Relaxed structures: Pm-3m LaSn3(100) on Pnma GeSe(100)

4 cells of LaSn3(100) on 5 of GeSe(100), with [010] along [001]; the film is strained by −1.0% and −4.4% in the plane and +3.3% along its normal. The learned potential PET-MAD placed the film on the substrate, for up to three pairs of terminations. DFT then relaxed up to 6 Å on each side of the interface, with the rest of the substrate held and the rest of the film rigid, and the same atoms of each slab alone.

The interface (50 Ge, 12 La, 50 Se and 36 Sn atoms), relaxed in r2SCAN+rVV10:
148
Lattice="0 4.5711 0 -18.9272 0 0 0 0 53.76" pbc="T T F"
Ge -16.094 2.819 6.956
Ge -12.308 2.819 6.956
Ge -8.523 2.819 6.956
Ge -4.737 2.819 6.956
Ge -0.952 2.819 6.956
Se -17.984 4.536 7.168
Se -14.198 4.536 7.168
Se -10.413 4.536 7.168
Se -6.628 4.536 7.168
Se -2.842 4.536 7.168
Se -16.09 2.262 9.429
Se -12.305 2.262 9.429
Se -8.519 2.262 9.429
Se -4.734 2.262 9.429
Se -0.948 2.262 9.429
Ge -17.983 0.552 9.645
Ge -14.198 0.552 9.645
Ge -10.412 0.552 9.645
Ge -6.627 0.552 9.645
Ge -2.841 0.552 9.645
Ge -16.088 4.04 12.472
Ge -12.303 4.04 12.472
Ge -8.517 4.04 12.472
Ge -4.732 4.04 12.472
Ge -0.946 4.04 12.472
Se -17.981 2.337 12.74
Se -14.195 2.337 12.74
Se -10.41 2.337 12.74
Se -6.625 2.337 12.74
Se -2.839 2.337 12.74
Se -16.088 0.052 14.968
Se -12.303 0.052 14.968
Se -8.517 0.052 14.968
Se -4.732 0.052 14.968
Se -0.946 0.052 14.968
Ge -17.981 1.754 15.236
Ge -14.195 1.754 15.236
Ge -10.41 1.754 15.236
Ge -6.625 1.754 15.236
Ge -2.839 1.754 15.236
Ge -16.088 2.817 17.924
Ge -12.303 2.817 17.924
Ge -8.517 2.817 17.924
Ge -4.732 2.817 17.924
Ge -0.946 2.817 17.924
Se -17.981 4.519 18.192
Se -14.195 4.519 18.192
Se -10.41 4.519 18.192
Se -6.625 4.519 18.192
Se -2.839 4.519 18.192
Se -16.088 2.234 20.421
Se -12.303 2.234 20.421
Se -8.517 2.234 20.421
Se -4.732 2.234 20.421
Se -0.946 2.234 20.421
Ge -17.981 0.531 20.688
Ge -14.195 0.531 20.688
Ge -10.41 0.531 20.688
Ge -6.625 0.531 20.688
Ge -2.839 0.531 20.688
Ge -16.088 4.04 23.377
Ge -12.303 4.04 23.377
Ge -8.517 4.04 23.377
Ge -4.732 4.04 23.377
Ge -0.946 4.04 23.377
Se -17.981 2.337 23.644
Se -14.195 2.337 23.644
Se -10.41 2.337 23.644
Se -6.625 2.337 23.644
Se -2.839 2.337 23.644
Se -16.088 0.052 25.873
Se -12.303 0.052 25.873
Se -8.517 0.052 25.873
Se -4.732 0.052 25.873
Se -0.946 0.052 25.873
Ge -17.981 1.754 26.141
Ge -14.195 1.754 26.141
Ge -10.41 1.754 26.141
Ge -6.625 1.754 26.141
Ge -2.839 1.754 26.141
Ge -12.298 2.958 28.739
Ge -16.11 2.918 28.82
Ge -8.49 2.917 28.822
Ge -4.733 2.875 28.837
Ge -0.939 2.875 28.837
Se -18.005 0.003 29.139
Se -14.217 0.026 29.064
Se -10.381 0.027 29.066
Se -6.595 0.002 29.141
Se -2.836 4.54 29.118
Se -12.3 2.26 31.349
Se -16.065 2.242 31.439
Se -8.531 2.241 31.441
Se -4.715 2.261 31.453
Se -0.955 2.259 31.453
Ge -14.149 0.506 31.664
Ge -10.449 0.508 31.666
Ge -17.951 0.552 31.74
Ge -6.645 0.552 31.741
Ge -2.836 0.563 31.668
La -2.825 3.146 34.146
La -17.062 3.208 34.309
La -12.287 3.224 34.314
La -7.513 3.207 34.306
Sn -5.151 0.859 34.525
Sn -0.497 0.861 34.527
Sn -14.682 0.946 34.589
Sn -9.891 0.945 34.589
Sn -2.825 0.894 36.734
Sn -17.076 0.923 36.776
Sn -12.286 0.946 36.768
Sn -7.498 0.922 36.776
Sn -14.67 3.237 36.77
Sn -9.904 3.236 36.77
Sn -5.16 3.207 36.764
Sn -0.488 3.207 36.764
Sn -14.653 0.924 39.219
Sn -9.921 0.924 39.219
Sn -5.189 0.924 39.219
Sn -0.458 0.924 39.219
La -17.019 3.21 39.219
La -12.287 3.21 39.219
La -7.555 3.21 39.219
La -2.824 3.21 39.219
Sn -17.019 0.924 41.688
Sn -12.287 0.924 41.688
Sn -7.555 0.924 41.688
Sn -2.824 0.924 41.688
Sn -14.653 3.21 41.688
Sn -9.921 3.21 41.688
Sn -5.189 3.21 41.688
Sn -0.458 3.21 41.688
La -17.019 3.208 44.016
La -12.287 3.208 44.016
La -7.556 3.208 44.016
La -2.824 3.208 44.016
Sn -14.653 0.922 44.719
Sn -9.922 0.922 44.719
Sn -5.19 0.922 44.719
Sn -0.458 0.922 44.719
Sn -17.02 0.938 46.844
Sn -12.289 0.938 46.844
Sn -7.557 0.938 46.844
Sn -2.825 0.938 46.844
Sn -14.647 3.213 46.853
Sn -9.915 3.213 46.853
Sn -5.184 3.213 46.853
Sn -0.452 3.213 46.853

The strained slab of Pm-3m LaSn3(100) alone (12 La and 36 Sn atoms), relaxed in r2SCAN+rVV10:
48
Lattice="0 4.5711 0 -18.9272 0 0 0 0 25.6" pbc="T T F"
Sn -14.655 0.931 6.419
Sn -9.923 0.931 6.419
Sn -5.191 0.931 6.417
Sn -0.459 0.931 6.417
La -17.021 3.217 6.645
La -12.289 3.217 6.648
La -7.557 3.216 6.646
La -2.825 3.216 6.647
Sn -17.013 0.931 8.934
Sn -12.279 0.931 8.935
Sn -7.547 0.931 8.934
Sn -2.817 0.931 8.935
Sn -14.65 3.216 8.934
Sn -9.917 3.216 8.935
Sn -5.186 3.216 8.935
Sn -0.454 3.216 8.934
Sn -14.649 0.931 11.358
Sn -9.917 0.931 11.358
Sn -5.185 0.931 11.358
Sn -0.453 0.931 11.358
La -17.015 3.216 11.358
La -12.283 3.216 11.358
La -7.551 3.216 11.358
La -2.819 3.216 11.358
Sn -17.015 0.931 13.828
Sn -12.283 0.931 13.828
Sn -7.551 0.931 13.828
Sn -2.819 0.931 13.828
Sn -14.649 3.216 13.828
Sn -9.917 3.216 13.828
Sn -5.185 3.216 13.828
Sn -0.453 3.216 13.828
La -17.015 3.215 16.155
La -12.283 3.215 16.155
La -7.551 3.215 16.155
La -2.82 3.215 16.155
Sn -14.649 0.929 16.858
Sn -9.917 0.929 16.858
Sn -5.185 0.929 16.858
Sn -0.454 0.929 16.858
Sn -17.016 0.945 18.983
Sn -12.284 0.945 18.983
Sn -7.552 0.945 18.983
Sn -2.821 0.945 18.983
Sn -14.643 3.22 18.993
Sn -9.911 3.22 18.993
Sn -5.179 3.22 18.993
Sn -0.448 3.22 18.993

The interface (50 Ge, 12 La, 50 Se and 36 Sn atoms), relaxed in r2SCAN+rVV10:
148
Lattice="0 4.5711 0 -18.9272 0 0 0 0 53.76" pbc="T T F"
Ge -16.094 2.819 6.858
Ge -12.308 2.819 6.858
Ge -8.523 2.819 6.858
Ge -4.737 2.819 6.858
Ge -0.952 2.819 6.858
Se -17.984 4.536 7.07
Se -14.198 4.536 7.07
Se -10.413 4.536 7.07
Se -6.628 4.536 7.07
Se -2.842 4.536 7.07
Se -16.09 2.262 9.331
Se -12.305 2.262 9.331
Se -8.519 2.262 9.331
Se -4.734 2.262 9.331
Se -0.948 2.262 9.331
Ge -17.983 0.552 9.546
Ge -14.198 0.552 9.546
Ge -10.412 0.552 9.546
Ge -6.627 0.552 9.546
Ge -2.841 0.552 9.546
Ge -16.088 4.04 12.374
Ge -12.303 4.04 12.374
Ge -8.517 4.04 12.374
Ge -4.732 4.04 12.374
Ge -0.946 4.04 12.374
Se -17.981 2.337 12.642
Se -14.195 2.337 12.642
Se -10.41 2.337 12.642
Se -6.625 2.337 12.642
Se -2.839 2.337 12.642
Se -16.088 0.052 14.87
Se -12.303 0.052 14.87
Se -8.517 0.052 14.87
Se -4.732 0.052 14.87
Se -0.946 0.052 14.87
Ge -17.981 1.754 15.138
Ge -14.195 1.754 15.138
Ge -10.41 1.754 15.138
Ge -6.625 1.754 15.138
Ge -2.839 1.754 15.138
Ge -16.088 2.817 17.826
Ge -12.303 2.817 17.826
Ge -8.517 2.817 17.826
Ge -4.732 2.817 17.826
Ge -0.946 2.817 17.826
Se -17.981 4.519 18.094
Se -14.195 4.519 18.094
Se -10.41 4.519 18.094
Se -6.625 4.519 18.094
Se -2.839 4.519 18.094
Se -16.088 2.234 20.322
Se -12.303 2.234 20.322
Se -8.517 2.234 20.322
Se -4.732 2.234 20.322
Se -0.946 2.234 20.322
Ge -17.981 0.531 20.59
Ge -14.195 0.531 20.59
Ge -10.41 0.531 20.59
Ge -6.625 0.531 20.59
Ge -2.839 0.531 20.59
Ge -16.088 4.04 23.278
Ge -12.303 4.04 23.278
Ge -8.517 4.04 23.278
Ge -4.732 4.04 23.278
Ge -0.946 4.04 23.278
Se -17.981 2.337 23.546
Se -14.195 2.337 23.546
Se -10.41 2.337 23.546
Se -6.625 2.337 23.546
Se -2.839 2.337 23.546
Se -16.088 0.052 25.774
Se -12.303 0.052 25.774
Se -8.517 0.052 25.774
Se -4.732 0.052 25.774
Se -0.946 0.052 25.774
Ge -17.981 1.754 26.042
Ge -14.195 1.754 26.042
Ge -10.41 1.754 26.042
Ge -6.625 1.754 26.042
Ge -2.839 1.754 26.042
Ge -16.073 2.835 28.789
Ge -12.291 2.838 28.792
Ge -8.499 2.846 28.809
Ge -4.718 2.846 28.82
Ge -0.932 2.84 28.797
Se -17.958 4.533 29.023
Se -14.187 4.532 29.02
Se -10.406 4.538 29.043
Se -6.61 4.545 29.092
Se -2.818 4.541 29.067
Se -16.069 2.29 31.345
Se -12.301 2.288 31.331
Se -8.524 2.286 31.322
Se -4.706 2.285 31.33
Se -0.91 2.287 31.324
Ge -17.971 0.565 31.54
Ge -14.176 0.57 31.538
Ge -10.389 0.562 31.559
Ge -6.611 0.585 31.61
Ge -2.828 0.569 31.583
Sn -18.568 0.106 34.595
Sn -13.907 0.109 34.61
Sn -9.203 0.097 34.569
Sn -4.386 0.092 34.568
Sn -6.79 2.424 34.617
Sn -2.023 2.44 34.65
Sn -16.241 2.465 34.656
Sn -11.546 2.453 34.657
Sn -6.779 0.168 36.862
Sn -2.079 0.175 36.934
Sn -16.258 0.183 37.013
Sn -11.494 0.18 36.973
La -4.428 2.448 37.344
La -18.628 2.454 37.331
La -13.878 2.455 37.326
La -9.139 2.45 37.338
Sn -18.616 0.176 39.686
Sn -13.884 0.176 39.686
Sn -9.153 0.176 39.686
Sn -4.421 0.176 39.686
Sn -16.25 2.462 39.686
Sn -11.518 2.462 39.686
Sn -6.787 2.462 39.686
Sn -2.055 2.462 39.686
Sn -16.25 0.176 42.155
Sn -11.518 0.176 42.155
Sn -6.787 0.176 42.155
Sn -2.055 0.176 42.155
La -18.616 2.462 42.155
La -13.884 2.462 42.155
La -9.153 2.462 42.155
La -4.421 2.462 42.155
Sn -18.618 0.18 44.539
Sn -13.886 0.18 44.539
Sn -9.154 0.18 44.539
Sn -4.422 0.18 44.539
Sn -16.254 2.465 44.554
Sn -11.522 2.465 44.554
Sn -6.79 2.465 44.554
Sn -2.058 2.465 44.554
Sn -16.264 0.172 46.887
Sn -11.532 0.172 46.887
Sn -6.8 0.172 46.887
Sn -2.068 0.172 46.887
La -18.628 2.46 46.882
La -13.896 2.46 46.882
La -9.164 2.46 46.882
La -4.432 2.46 46.882

The strained slab of Pm-3m LaSn3(100) alone (12 La and 36 Sn atoms), relaxed in r2SCAN+rVV10:
48
Lattice="0 4.5711 0 -18.9272 0 0 0 0 25.6" pbc="T T F"
Sn -18.614 0.144 6.609
Sn -13.882 0.144 6.609
Sn -9.15 0.144 6.609
Sn -4.419 0.144 6.609
Sn -16.247 2.429 6.622
Sn -11.515 2.429 6.622
Sn -6.784 2.429 6.622
Sn -2.052 2.429 6.622
Sn -16.249 0.142 8.86
Sn -11.518 0.142 8.86
Sn -6.786 0.142 8.86
Sn -2.054 0.142 8.86
La -18.615 2.428 9.434
La -13.883 2.428 9.434
La -9.152 2.428 9.434
La -4.42 2.428 9.434
Sn -18.616 0.142 11.778
Sn -13.884 0.142 11.778
Sn -9.152 0.142 11.778
Sn -4.42 0.142 11.778
Sn -16.25 2.427 11.778
Sn -11.518 2.427 11.778
Sn -6.786 2.427 11.778
Sn -2.054 2.427 11.778
Sn -16.25 0.142 14.247
Sn -11.518 0.142 14.247
Sn -6.786 0.142 14.247
Sn -2.054 0.142 14.247
La -18.616 2.427 14.247
La -13.884 2.427 14.247
La -9.152 2.427 14.247
La -4.42 2.427 14.247
Sn -18.617 0.145 16.631
Sn -13.885 0.145 16.631
Sn -9.154 0.145 16.631
Sn -4.422 0.145 16.631
Sn -16.253 2.431 16.646
Sn -11.521 2.431 16.646
Sn -6.789 2.431 16.646
Sn -2.058 2.431 16.646
Sn -16.263 0.138 18.979
Sn -11.531 0.138 18.979
Sn -6.8 0.138 18.979
Sn -2.068 0.138 18.979
La -18.627 2.426 18.974
La -13.895 2.426 18.974
La -9.164 2.426 18.974
La -4.432 2.426 18.974
